Relaxed structures: amorphous Hf59Al18Zr18Ti5 oxide

A learned potential made each cell by melting and quenching, and DFT then relaxed it at 0 K.

A cell of the glass, with its volume free (Al6Hf20O65Ti2Zr6), relaxed in r2SCAN+rVV10:
99
Lattice="10.4653 0 0 0 10.4653 0 0 0 10.4653" pbc="T T T"
O 0.163 5.057 0.049
O 5.101 5.284 0.032
O 4.874 0.18 0.077
O 4.824 7.978 0.174
O 7.692 8.418 0.217
Al 6.069 9.256 0.184
Hf 0.746 9.593 0.528
Zr 6.545 3.883 0.573
O 1.613 7.62 0.633
Hf 1.097 3.45 0.934
O 7.833 5.38 0.853
O 7.21 1.907 1.086
Hf 3.732 6.667 1.203
O 9.17 0.17 1.477
O 1.448 0.725 1.613
O 9.711 2.745 1.561
O 9.519 7.073 1.608
Hf 5.366 1.083 1.81
O 6.521 9.827 1.842
O 4.895 3.129 1.914
O 2.272 5.343 2.044
Zr 8.309 8.823 2.226
Hf 1.017 7.044 2.552
O 2.954 7.954 2.626
O 0.146 8.978 2.645
O 4.807 5.925 2.732
O 3.822 0.29 2.834
O 1.868 3.049 2.783
O 7.456 3.787 2.842
Zr 8.471 5.547 2.83
Hf 8.609 1.725 2.922
O 7.383 7.199 3.112
Ti 2.128 1.233 3.212
Hf 3.72 4.103 3.25
O 6.593 1.447 3.59
O 10.393 5.556 3.652
O 8.47 9.967 4.045
O 0.093 1.231 4.107
O 5.705 8.726 4.089
Hf 3.659 9.044 4.172
O 3.51 2.37 4.377
Hf 5.759 6.667 4.499
O 1.111 7.651 4.575
Zr 0.088 9.627 4.645
O 2.025 10.25 4.563
O 8.712 2.658 4.744
O 5.098 4.566 4.735
Hf 6.823 3.51 4.909
O 7.581 5.483 4.854
Hf 6.482 10.433 4.987
O 3.863 7.319 5.205
Ti 0.491 6.034 5.407
Al 10.247 2.434 5.595
O 2.272 5.3 5.622
O 4.565 10.288 5.569
O 5.917 2.035 5.962
O 9.508 7.054 6.033
Hf 3.744 1.555 6.237
O 10.447 4.226 6.192
O 1.491 2.208 6.261
O 6.202 7.045 6.501
O 7.424 0.027 6.685
Al 1.972 3.897 6.682
Al 3.098 6.781 6.701
O 0.098 9.638 6.781
O 7.485 3.944 6.93
Hf 7.846 6.05 6.92
O 9.684 1.929 7.278
O 3.535 3.243 7.311
O 1.293 7.001 7.264
O 2.626 0.265 7.358
Al 10.145 8.031 7.508
O 4.167 5.649 7.616
Zr 6.709 2.089 7.931
O 3.667 8.133 7.879
O 4.952 1.018 7.959
O 8.404 8.109 7.979
Hf 0.811 0.698 8.064
Al 7.477 9.569 8.141
Hf 9.887 3.746 8.325
O 1.485 4.447 8.309
O 9.481 5.737 8.318
Hf 5.168 6.953 8.778
O 5.939 8.985 8.774
Hf 3.925 9.969 8.757
O 7.014 6.12 8.86
Hf 3.811 4.142 9.123
O 7.533 0.582 9.164
O 5.618 3.142 9.306
Hf 1.201 6.32 9.325
O 8.215 3.206 9.434
O 10.413 7.919 9.362
O 10.039 10.403 9.518
O 0.315 2.359 9.596
O 2.077 10.156 9.647
O 3.086 6.078 9.768
Zr 8.633 6.767 10.002
Hf 8.944 1.474 10.364
O 2.776 3.151 10.452

A cell of the glass, with its volume free (Al6Hf20O65Ti2Zr6), relaxed in r2SCAN+rVV10:
99
Lattice="10.6674 0 0 0 10.6674 0 0 0 10.6674" pbc="T T T"
O 7.876 6.064 0.023
O 4.365 4.423 0.2
O 2.055 5.623 0.533
O 9.556 10.463 0.628
Hf 6.339 7.315 0.749
O 10.188 5.477 0.846
O 3.795 1.426 0.868
Hf 7.544 10.334 0.896
Zr 4.038 10.098 0.998
Hf 0.978 4.088 1.179
O 8.383 3.424 1.438
O 4.393 6.941 1.458
O 5.818 9.379 1.528
Hf 2.275 7.258 1.744
Hf 0.615 9.955 1.672
O 6.49 5.658 1.961
O 8.141 7.772 1.96
O 2.585 9.268 2.041
O 5.606 3.046 2.091
Hf 8.561 5.568 2.083
O 0.412 8.024 2.191
O 1.365 1.103 2.324
O 2.878 3.588 2.332
Hf 4.574 5.046 2.293
O 7.616 0.948 2.529
Al 3.058 1.831 2.522
Ti 7.218 2.776 2.767
O 0.372 4.051 3.071
O 4.009 0.494 3.22
O 2.813 5.912 3.154
O 9.935 10.098 3.285
Hf 9.168 8.129 3.638
O 7.873 4.311 3.724
O 9.73 6.239 3.711
Al 0.894 1.257 4.049
O 9.976 1.938 4.129
Hf 8.506 0.475 4.341
Hf 1.98 4.413 4.311
O 5.259 5.016 4.25
O 2.365 2.223 4.401
O 7.263 7.057 4.442
O 7.692 9.384 4.534
O 7.312 2.144 4.76
O 1.464 10.539 5.035
O 4.264 7.911 5.138
Zr 3.571 0.428 5.177
Zr 9.322 3.613 5.167
Ti 6.779 5.466 5.162
O 1.818 6.349 5.45
O 10.247 8.265 5.535
Hf 6.101 8.453 5.565
O 5.416 10.388 5.602
O 0.46 4.262 5.793
O 3.298 4.336 5.877
O 8.725 5.406 5.967
Hf 10.555 6.333 6.039
O 9.575 0.21 6.074
Al 0.283 9.772 6.12
Al 6.331 2.427 6.218
O 4.61 1.938 6.281
Hf 3.73 6.345 6.279
O 5.932 6.529 6.568
O 6.633 4.072 6.651
O 9.329 2.654 6.885
O 3.382 10.259 7.185
O 6.983 1.246 7.363
Al 8.745 0.989 7.46
O 1.604 2.318 7.504
Zr 3.366 3.225 7.589
O 6.202 9.041 7.568
Hf 5.194 0.175 7.802
O 0.871 9.577 7.771
O 3.112 7.306 7.944
O 0.126 5.884 7.969
O 4.529 4.997 8.062
Hf 0.315 3.688 8.181
O 8.696 9.89 8.163
O 8.054 6.94 8.262
Hf 6.626 5.381 8.388
Al 7.588 8.602 8.531
O 4.53 1.974 8.841
O 2.172 4.487 8.772
Hf 2.635 9.121 8.789
O 9.014 4.358 8.894
O 9.488 1.388 9.045
Hf 10.323 10.11 9.378
O 6.698 3.683 9.594
O 5.518 6.645 9.648
O 4.36 9.993 9.591
Hf 3.494 5.955 9.665
Zr 9.598 6.355 9.652
O 10.171 8.203 9.862
Zr 8.552 2.871 10.123
O 7.262 8.855 10.219
O 0.166 3.166 10.274
O 2.784 7.858 10.404
O 1.482 10.172 10.359
O 6.916 1.285 10.612
Hf 5.222 2.657 10.587

A cell of the glass, with its volume free (Al6Hf20O65TiZr7), relaxed in r2SCAN+rVV10:
99
Lattice="10.732 0 0 0 10.732 0 0 0 10.732" pbc="T T T"
O 1.154 8.158 0.229
Hf 9.083 0.05 0.339
O 7.011 1.832 0.289
O 6.527 4.694 0.254
Hf 8.535 5.013 0.649
O 0.533 10.632 0.567
Hf 2.56 0.743 0.678
O 10.324 3.885 0.701
O 3.816 4.549 0.826
O 7.603 6.922 0.889
O 4.397 10.273 0.879
O 1.229 5.771 0.995
Zr 5.508 6.263 1.171
O 3.714 7.291 1.489
O 9.316 8.947 1.789
O 8.756 0.998 2.038
Al 2.618 5.986 2.13
Zr 0.616 8.829 2.068
Al 7.196 2.081 2.216
O 7.919 3.68 2.216
Al 0.274 4.626 2.21
O 2.344 9.865 2.215
O 9.496 5.84 2.315
O 2.471 1.743 2.412
O 6.068 8.237 2.371
Zr 4.293 9.035 2.543
O 5.435 2.352 2.614
Hf 3.706 3.351 2.773
O 1.917 4.446 2.879
Hf 8.009 7.708 2.862
O 6.727 5.968 3.019
O 4.205 5.39 3.128
O 1.562 7.279 3.132
O 0.18 10.476 3.37
O 10.191 3.807 3.653
O 4.106 10.666 3.842
O 7.25 1.29 3.877
Hf 8.342 4.759 3.886
Hf 9.019 0.185 3.971
Zr 2.087 0.274 4.11
O 7.855 9.286 4.139
O 3.972 7.828 4.33
Hf 5.305 6.267 4.593
O 8.621 6.685 4.556
Al 2.284 7.679 4.692
Hf 5.48 1.236 4.8
O 3.919 2.82 4.786
O 1.314 1.764 5.169
O 1.611 9.23 5.166
O 6.593 4.772 5.282
O 9.389 1.556 5.438
Hf 10.575 3.224 5.544
O 5.881 10.3 5.811
O 9.06 4.523 5.927
O 6.446 7.414 5.867
O 9.504 9.8 5.875
O 1.632 4.063 5.982
O 1.529 6.823 6.025
Al 2.706 2.512 6.087
O 4.237 5.664 6.292
Hf 7.412 9.297 6.349
O 3.273 0.784 6.431
O 6.135 2.277 6.352
Hf 7.981 6.122 6.535
Hf 0.239 8.446 6.613
Hf 5.421 3.909 6.993
O 9.326 7.441 7.1
Hf 2.362 5.394 7.24
Hf 9.64 0.704 7.317
O 3.387 3.404 7.541
O 10.501 2.616 7.558
O 3.903 8.525 7.562
O 0.517 10.196 7.632
O 7.912 10.719 7.721
Ti 3.721 10.324 7.778
O 6.566 5.432 7.858
O 6.988 8.157 8.12
Zr 5.152 7.043 8.181
O 1.034 7.751 8.444
O 5.219 0.108 8.546
O 1.09 4.786 8.843
O 3.688 5.65 8.857
O 5.484 3.213 8.956
O 2.643 10.49 9.391
O 9.803 1.153 9.528
Hf 0.841 9.555 9.526
Hf 10.597 3.042 9.555
O 8.557 3.704 9.648
Zr 3.497 3.587 9.801
O 9.551 9.186 9.759
Zr 7.854 8.05 9.916
Al 6.877 3.306 9.971
Hf 0.6 6.426 9.987
O 9.377 6.391 9.963
O 5.649 7.322 10.105
O 1.751 2.425 10.215
Hf 5.645 0.439 10.4
O 4.156 1.873 10.728
O 7.248 9.881 10.724

A cell of the glass, with its volume free (Al6Hf20O65Ti2Zr6), relaxed in r2SCAN+rVV10:
99
Lattice="10.4767 0 0 0 10.4767 0 0 0 10.4767" pbc="T T T"
O 10.029 4.93 0.05
O 7.644 6.976 0.322
O 5.585 9.263 0.299
O 10.148 2.156 0.438
O 1.962 3.776 0.441
O 8.117 9.882 0.5
Al 3.957 0.016 0.699
O 2.024 6.851 0.681
O 0.131 9.785 0.926
Al 3.297 2.749 1.05
O 5.213 3.586 0.955
Hf 9.294 8.193 1.016
O 5.046 6.529 1.17
O 3.038 9.029 1.294
O 2.611 1.041 1.458
Hf 0.954 5.297 1.494
Hf 6.532 5.186 1.599
O 5.355 0.844 1.69
O 10.196 6.846 2.205
Zr 6.648 9.755 2.19
Zr 9.19 2.348 2.276
O 7.398 3.268 2.325
Ti 3.299 7.333 2.3
Hf 1.52 10.074 2.48
O 8.004 8.301 2.594
O 3.582 3.118 2.819
O 0.222 3.793 2.775
O 2.389 5.624 2.82
Hf 5.473 2.402 3.011
O 7.905 0.64 3.142
O 5.142 8.908 3.099
O 7.95 5.657 3.221
O 0.064 1.209 3.274
O 5.626 4.553 3.406
O 2.159 8.231 3.404
O 10.354 9.174 3.731
O 4.254 6.674 3.85
Hf 9.129 7.242 3.936
Al 7.486 4.134 4.127
Hf 3.626 4.771 4.142
O 2.126 0.066 4.35
O 8.938 2.928 4.35
O 4.667 1.064 4.46
Ti 0.537 2.962 4.477
Hf 9.241 0.144 4.725
O 6.494 2.723 4.786
Hf 4.917 8.248 4.967
O 2.321 2.924 5.053
O 0.265 7.019 5.17
O 8.279 8.686 5.16
Al 3.059 1.254 5.28
Hf 1.487 8.747 5.365
O 0.001 1.603 5.793
O 0.038 4.156 5.774
O 7.861 4.761 5.793
O 4.645 4.535 5.89
O 2.346 5.402 5.915
O 6.133 6.922 5.931
O 3.307 8.421 5.971
O 6.027 9.696 5.959
Hf 6.006 1.265 6.095
O 8.038 1.062 6.208
O 10.339 9.661 6.427
Hf 8.86 2.992 6.578
O 4.095 2.071 6.655
O 2.251 0.355 6.776
Hf 0.547 5.845 6.822
Hf 6.217 4.987 6.943
Zr 7.352 8.187 6.918
Zr 3.131 4.018 7.244
Al 0.559 0.675 7.265
O 9.133 7.103 7.445
O 7.02 3.176 7.599
O 1.227 7.744 7.65
Al 10.102 8.604 8.031
O 9.558 4.482 8.059
O 5.637 1.003 8.246
Zr 3.502 0.986 8.335
O 9.989 1.87 8.264
O 5.979 8.706 8.346
O 2.085 2.467 8.378
O 4.806 4.23 8.45
O 1.616 4.957 8.352
O 6.805 6.339 8.376
O 8.477 9.59 8.405
O 0.559 10.055 8.807
O 3.771 7.15 9.083
Hf 8.675 5.908 9.317
Hf 0.536 3.482 9.356
Hf 6.772 10.224 9.368
O 3.292 9.862 9.495
Hf 6.05 2.951 9.596
Zr 2.166 8.119 9.57
O 10.05 7.599 9.692
Hf 5.556 7.323 9.818
Hf 9.597 0.529 9.934
O 7.59 1.584 9.899
O 4.151 1.83 10.125
O 7.266 4.51 10.216

A cell of the glass, with its volume free (Al6Hf20O65Ti2Zr6), relaxed in r2SCAN+rVV10:
99
Lattice="10.4612 0 0 0 10.4612 0 0 0 10.4612" pbc="T T T"
O 4.951 8.579 0.13
O 7.744 8.7 0.335
O 3.151 10.107 0.287
O 0.285 3.418 0.472
O 8.318 2.319 0.745
O 2.981 3.331 0.688
O 6.351 3.993 0.799
Al 6.606 1.779 0.883
O 9.138 5.351 0.925
O 1.36 1.251 1.014
O 4.801 1.442 0.997
O 9.743 0.016 1.099
O 4.058 5.608 1.229
O 9.955 8.151 1.498
Hf 1.289 9.567 1.611
O 2.076 7.663 1.776
Hf 4.608 9.865 1.816
Hf 4.636 3.747 2.006
Hf 0.238 6.358 1.999
O 6.869 0.226 2.1
Zr 8.224 4.095 2.248
Hf 1.337 2.939 2.285
O 1.706 4.943 2.408
Zr 8.709 9.596 2.625
O 6.348 2.68 2.816
O 2.802 10.197 2.837
O 9.752 2.911 2.933
Hf 3.279 6.491 2.929
O 4.694 8.081 2.901
O 3.281 2.596 3.03
O 7.832 7.935 3.141
O 6.965 5.169 3.536
O 9.456 5.559 3.49
O 0.289 9.44 3.54
O 4.439 4.843 3.704
O 4.943 0.113 3.776
O 1.114 6.864 3.942
O 1.158 1.741 4.019
O 8.644 0.508 4.226
Hf 6.67 1.172 4.157
Ti 7.832 6.646 4.369
Hf 3.149 1.235 4.466
Al 9.878 2.05 4.525
O 3.273 7.348 4.844
Hf 4.8 8.752 4.876
O 7.72 2.787 4.982
Hf 1.414 8.645 5.041
Hf 5.947 4.149 5.122
O 5.092 2.158 5.326
Hf 0.269 5.663 5.388
O 6.517 7.596 5.368
O 10.147 3.737 5.504
O 3.005 9.858 5.526
O 9.287 7.13 5.578
O 6.006 10.172 6.005
O 2.029 4.732 6.089
O 7.677 5.177 6.057
O 10.029 1.647 6.297
O 2.48 1.731 6.394
O 4.952 5.236 6.362
O 1.337 7.243 6.598
Zr 3.446 6.32 6.711
O 0.706 9.749 6.714
O 4.595 8.058 6.844
Hf 8.474 3.299 6.86
Zr 1.153 3.099 7.101
Al 6.293 8.591 7.093
O 8.081 8.76 7.087
Zr 9.228 10.367 7.092
O 7.771 1.29 7.223
O 6.373 3.305 7.257
Al 2.216 0.219 7.41
Hf 8.362 6.627 7.423
Zr 5.784 1.287 7.467
O 10.074 5.357 7.458
O 2.688 9.163 8.263
O 6.646 7.199 8.435
O 3.948 0.824 8.47
O 9.712 2.902 8.542
O 5.889 9.665 8.567
O 1.429 1.336 8.741
O 3.001 6.637 8.706
Hf 1.296 7.716 8.651
O 1.592 4.108 8.796
O 8.04 4.909 8.777
O 9.636 7.551 8.864
O 9.303 0.021 9.084
O 4.366 4.367 9.05
Hf 6.255 4.014 9.226
Al 4.121 9.527 9.235
O 6.312 2.005 9.465
Hf 10.045 4.759 9.543
Al 6.441 8.356 9.744
Hf 2.85 5.136 10.081
O 0.886 9.05 10.084
Hf 2.965 1.575 10.166
Ti 9.434 8.909 10.18
Hf 10.02 1.636 10.273
O 0.972 6.174 10.276

A cell of the glass, with its volume free (Al6Hf20O65Ti2Zr6), relaxed in r2SCAN+rVV10:
99
Lattice="10.6948 0 0 0 10.6948 0 0 0 10.6948" pbc="T T T"
O 3.91 1.88 0.166
O 8.492 9.758 0.219
Hf 4.513 3.953 0.34
Hf 1.314 6.138 0.256
Hf 2.246 0.444 0.404
O 2.451 4.319 0.539
O 6.356 0.298 0.758
O 2.515 7.455 0.966
O 10.443 7.34 1.068
Hf 10.251 9.264 1.094
O 5.464 8.19 1.191
O 6.227 3.163 1.304
O 7.741 7.379 1.574
Hf 7.136 9.332 1.73
O 4.826 5.587 1.77
O 1.06 10.304 1.844
Hf 5.033 1.386 1.896
O 8.621 3.849 1.859
O 0.497 5.142 1.881
Hf 9.204 5.933 2.048
O 3.3 0.513 2.236
Al 6.123 6.758 2.17
O 3.828 3.216 2.334
O 0.523 2.211 2.627
O 8.949 9.428 2.737
Hf 1.629 3.773 2.78
O 7.277 5.599 3.043
Al 4.35 4.672 3.171
Hf 7.257 3.578 3.336
O 6.137 10.084 3.394
O 5.967 1.977 3.612
Hf 1.964 10.516 3.677
O 3.549 9.098 3.844
O 9.825 6.634 3.938
O 5.8 7.381 3.863
O 1.042 8.588 3.983
O 2.957 4.685 4.213
O 10.678 0.102 4.319
O 8.399 2.177 4.319
O 0.291 4.074 4.433
Hf 10.452 2.048 4.526
O 5.473 4.509 4.501
Hf 9.813 8.881 4.533
Al 5.166 8.903 4.557
O 1.898 1.761 4.754
Hf 6.98 0.652 4.877
Ti 7.025 6.381 5.025
O 8.043 4.653 5.182
Al 10.675 5.651 5.167
O 8.052 7.838 5.375
Hf 2.476 8.177 5.414
O 8.563 10.359 5.459
Al 4.043 4.27 5.64
O 1.53 6.395 5.625
O 2.246 10.142 5.734
O 6.133 9.775 5.951
O 4.337 8.308 6.127
O 3.961 2.654 6.292
Zr 2.505 1.202 6.611
O 6.755 1.725 6.598
O 6.257 6.413 6.612
O 10.143 8.712 6.59
O 9.745 2.333 6.703
Zr 7.922 3.433 6.728
O 3.54 5.379 6.927
O 10.354 5.595 6.957
Hf 8.039 9.146 7.068
O 5.959 4.027 7.323
O 2.024 8.124 7.509
Al 5.041 9.389 7.469
O 4.217 0.375 7.593
Hf 1.73 6.124 7.676
O 1.094 0.258 7.844
O 1.556 2.729 7.777
Hf 5.19 2.221 7.927
Zr 5.109 5.814 8.226
O 8.371 7.601 8.339
Hf 0.422 9.108 8.277
O 9.176 10.541 8.328
O 6.599 9.997 8.386
Zr 10.429 1.598 8.487
O 8.405 4.233 8.493
O 5.031 7.921 8.638
Hf 9.404 6.024 8.723
O 3.911 3.6 9.015
O 0.888 4.796 9.212
O 0.412 7.169 9.198
O 6.521 2.188 9.434
O 3.168 6.276 9.387
Ti 2.058 3.381 9.454
Hf 7.588 0.423 9.713
O 8.984 1.992 9.978
O 5.998 4.998 9.988
O 0.525 9.95 10.149
O 1.157 1.948 10.17
O 3.336 9.826 10.16
Zr 7.814 3.7 10.537
Zr 4.004 8.033 10.48
O 8.989 5.419 10.635
